Relaxed surfaces of MgTi2O5 (Cmcm)

Miller indices refer to the conventional cell with roughly a = 3.7 Å, b = 9.7 Å, c = 10.0 Å. A slab's termination, or an adsorbate's site, needn't be the most stable one. Unless it was free, the lattice is the bulk crystal's, which may come from another functional.

A (023) slab (8 Mg, 40 O and 16 Ti atoms), relaxed in r2SCAN:
64
Lattice="3.7287 0 0 1.8644 17.6937 0 0 0 25.3328" pbc="T T F"
O 3.729 2.602 7.316
O 3.729 5.57 7.847
O 1.864 8.366 7.755
O 1.864 0.4 8.02
Mg 1.864 6.386 8.087
O 1.864 12.073 8.21
Ti 3.729 1.034 8.307
Ti 3.729 3.894 8.595
Ti 1.864 9.853 8.57
O 3.729 10.368 8.685
Ti 3.729 12.473 8.737
O 3.729 14.243 9.041
Mg 3.729 16.297 9.016
O 1.864 4.139 9.135
O 1.864 16.822 9.46
O 3.729 2.056 9.722
O 1.864 6.625 10.088
O 1.864 9.535 10.448
O 3.729 12.22 10.56
O 3.729 4.485 10.846
Mg 3.729 10.217 10.941
Ti 1.864 4.895 11.005
O 3.729 16.028 11.156
Ti 3.729 13.97 11.253
O 1.864 14.345 11.384
Ti 1.864 16.563 11.351
Ti 1.864 7.736 11.513
Mg 3.729 2.496 11.637
O 3.729 8.208 11.79
O 3.729 0.54 11.993
O 1.864 3.158 12.224
O 1.864 6.084 12.458
O 3.729 10.638 12.875
O 3.729 13.565 13.109
O 1.864 16.183 13.34
O 1.864 8.514 13.542
Mg 1.864 14.227 13.696
Ti 3.729 8.987 13.82
O 3.729 2.378 13.949
Ti 3.729 0.16 13.981
Ti 1.864 2.753 14.08
O 1.864 0.694 14.177
Ti 3.729 11.828 14.328
Mg 1.864 6.505 14.391
O 1.864 12.238 14.487
O 1.864 4.503 14.773
O 3.729 7.188 14.885
O 3.729 10.097 15.245
O 1.864 14.666 15.61
O 1.864 17.594 15.873
O 3.729 12.584 16.198
Mg 1.864 0.426 16.317
O 1.864 2.48 16.291
Ti 1.864 4.249 16.596
O 1.864 6.355 16.647
Ti 1.864 12.829 16.737
Ti 3.729 6.87 16.763
Ti 1.864 15.689 17.026
O 3.729 4.65 17.123
Mg 3.729 10.337 17.246
O 3.729 16.322 17.312
O 1.864 11.153 17.486
O 3.729 8.356 17.578
O 1.864 14.121 18.017

A (110) slab (6 Mg, 30 O and 12 Ti atoms), relaxed in r2SCAN:
48
Lattice="5.2074 0 0 0 10.0146 0 0 0 23.8473" pbc="T T F"
O 1.222 5.535 7.396
O 1.222 9.486 7.396
O 2.075 2.504 7.62
Mg 2.156 7.511 7.797
O 3.564 6.118 8.025
O 3.564 8.904 8.025
Ti 2.584 0.716 8.097
Ti 2.584 4.291 8.097
O 4.333 1.115 8.609
O 4.333 3.892 8.609
Ti 5.146 5.649 8.739
Ti 5.146 9.373 8.739
O 0.66 7.511 9.144
Mg 0.415 2.504 9.177
O 1.606 0.743 9.603
O 1.606 4.264 9.603
O 4.917 5.586 10.776
O 4.917 9.436 10.776
O 0.533 2.504 11.24
Mg 0.78 7.511 11.152
Ti 1.296 0.68 11.58
Ti 1.296 4.328 11.58
O 2.145 6.129 11.646
O 2.145 8.892 11.646
O 2.93 1.122 12.201
O 2.93 3.885 12.201
Ti 3.779 5.687 12.267
Ti 3.779 9.335 12.267
O 4.542 7.511 12.607
Mg 4.295 2.504 12.695
O 0.158 0.578 13.071
O 0.158 4.429 13.071
O 3.469 5.75 14.245
O 3.469 9.271 14.245
O 4.415 2.504 14.704
Mg 4.66 7.511 14.67
Ti 5.137 0.641 15.108
Ti 5.137 4.366 15.108
O 0.742 6.123 15.238
O 0.742 8.899 15.238
Ti 2.491 5.723 15.75
Ti 2.491 9.299 15.75
O 1.511 1.111 15.822
O 1.511 3.896 15.822
Mg 2.919 2.504 16.051
O 3.001 7.511 16.228
O 3.853 0.528 16.451
O 3.853 4.479 16.451

A (100) slab (12 Mg, 60 O and 24 Ti atoms), relaxed in r2SCAN:
96
Lattice="9.7245 0 0 0 10.0146 0 0 0 24.0218" pbc="T T F"
O 0.429 1.102 7.192
O 0.429 3.905 7.192
O 9.295 6.11 7.192
O 9.295 8.912 7.192
O 2.879 0.575 7.346
O 7.718 2.504 7.274
O 2.879 4.432 7.346
O 6.845 5.582 7.346
O 2.007 7.511 7.274
O 6.845 9.44 7.346
Mg 1.818 2.504 7.407
Mg 7.907 7.511 7.407
Ti 8.377 0.688 7.477
Ti 8.377 4.32 7.477
Ti 1.348 5.695 7.477
Ti 1.348 9.327 7.477
Ti 3.564 0.659 9.071
O 5.327 1.128 9.101
O 5.327 3.879 9.101
Ti 3.564 4.349 9.071
Ti 6.161 5.666 9.071
O 4.398 6.136 9.101
O 4.398 8.886 9.101
Ti 6.161 9.356 9.071
O 2.746 2.504 9.196
Mg 6.764 2.504 9.221
Mg 2.961 7.511 9.221
O 6.979 7.511 9.196
O 8.004 0.695 9.253
O 8.004 4.313 9.253
O 1.72 5.702 9.253
O 1.72 9.32 9.253
O 3.04 0.59 11.024
Mg 1.909 2.504 11.038
O 3.04 4.418 11.024
O 6.684 5.597 11.024
Mg 7.816 7.511 11.038
O 6.684 9.425 11.024
O 0.458 1.13 11.148
O 7.608 2.504 11.126
O 0.458 3.877 11.148
O 9.267 6.138 11.148
O 2.116 7.511 11.126
O 9.267 8.884 11.148
Ti 8.438 0.678 11.189
Ti 8.438 4.33 11.189
Ti 1.287 5.685 11.189
Ti 1.287 9.337 11.189
Ti 3.576 0.678 12.833
Ti 3.576 4.33 12.833
Ti 6.149 5.685 12.833
Ti 6.149 9.337 12.833
O 5.32 1.13 12.874
O 2.746 2.504 12.896
O 5.32 3.877 12.874
O 4.405 6.138 12.874
O 6.978 7.511 12.896
O 4.405 8.884 12.874
O 7.902 0.59 12.998
Mg 6.771 2.504 12.984
O 7.902 4.418 12.998
O 1.822 5.597 12.998
Mg 2.954 7.511 12.984
O 1.822 9.425 12.998
O 3.142 0.695 14.769
Mg 1.901 2.504 14.801
O 7.608 2.504 14.826
O 3.142 4.313 14.769
O 6.582 5.702 14.769
O 2.116 7.511 14.826
Mg 7.823 7.511 14.801
O 6.582 9.32 14.769
O 0.465 1.128 14.921
O 0.465 3.879 14.921
O 9.26 6.136 14.921
O 9.26 8.886 14.921
Ti 8.426 0.659 14.95
Ti 8.426 4.349 14.95
Ti 1.299 5.666 14.95
Ti 1.299 9.356 14.95
Ti 3.514 0.688 16.544
Ti 3.514 4.32 16.544
Ti 6.21 5.695 16.544
Ti 6.21 9.327 16.544
Mg 6.68 2.504 16.615
Mg 3.045 7.511 16.615
O 7.741 0.575 16.676
O 2.855 2.504 16.748
O 7.741 4.432 16.676
O 1.983 5.582 16.676
O 6.869 7.511 16.748
O 1.983 9.44 16.676
O 5.292 1.102 16.83
O 5.292 3.905 16.83
O 4.433 6.11 16.83
O 4.433 8.912 16.83

A (011) slab (6 Mg, 30 O and 12 Ti atoms), relaxed in r2SCAN:
48
Lattice="3.7287 0 0 0 13.9592 0 0 0 25.1456" pbc="T T F"
O 0 13.374 7.128
Ti 1.864 13.577 7.668
O 0 7.273 7.947
O 1.864 5.015 8.204
O 1.864 1.171 8.46
Ti 0 5.551 8.619
Mg 1.864 3.114 8.871
O 0 10.055 9.032
O 1.864 12.718 9.31
O 0 3.505 9.396
Ti 0 8.264 9.466
Mg 1.864 10.659 9.493
O 1.864 8.447 10.013
O 0 6.278 10.212
Ti 1.864 0.264 10.493
O 0 0.623 10.704
O 1.864 2.316 10.877
Ti 0 2.798 11.174
O 1.864 10.658 11.468
O 0 8.414 11.777
Ti 1.864 8.823 12.035
O 0 4.328 12.122
Mg 0 6.325 12.19
O 1.864 13.468 12.222
O 1.864 6.855 12.923
Mg 0 0.039 12.955
O 0 2.037 13.024
Ti 1.864 11.5 13.111
O 0 11.91 13.369
O 1.864 9.665 13.678
Ti 0 3.566 13.972
O 1.864 4.049 14.269
O 0 5.742 14.441
Ti 1.864 6.101 14.653
O 0 0.087 14.934
O 1.864 11.877 15.133
O 0 2.859 15.75
Mg 1.864 9.664 15.653
Ti 0 12.06 15.68
O 1.864 7.606 15.836
O 0 10.269 16.114
Mg 1.864 3.251 16.274
Ti 0 0.813 16.527
O 1.864 5.193 16.685
O 1.864 1.349 16.942
O 0 13.05 17.199
Ti 1.864 6.746 17.478
O 0 6.949 18.017
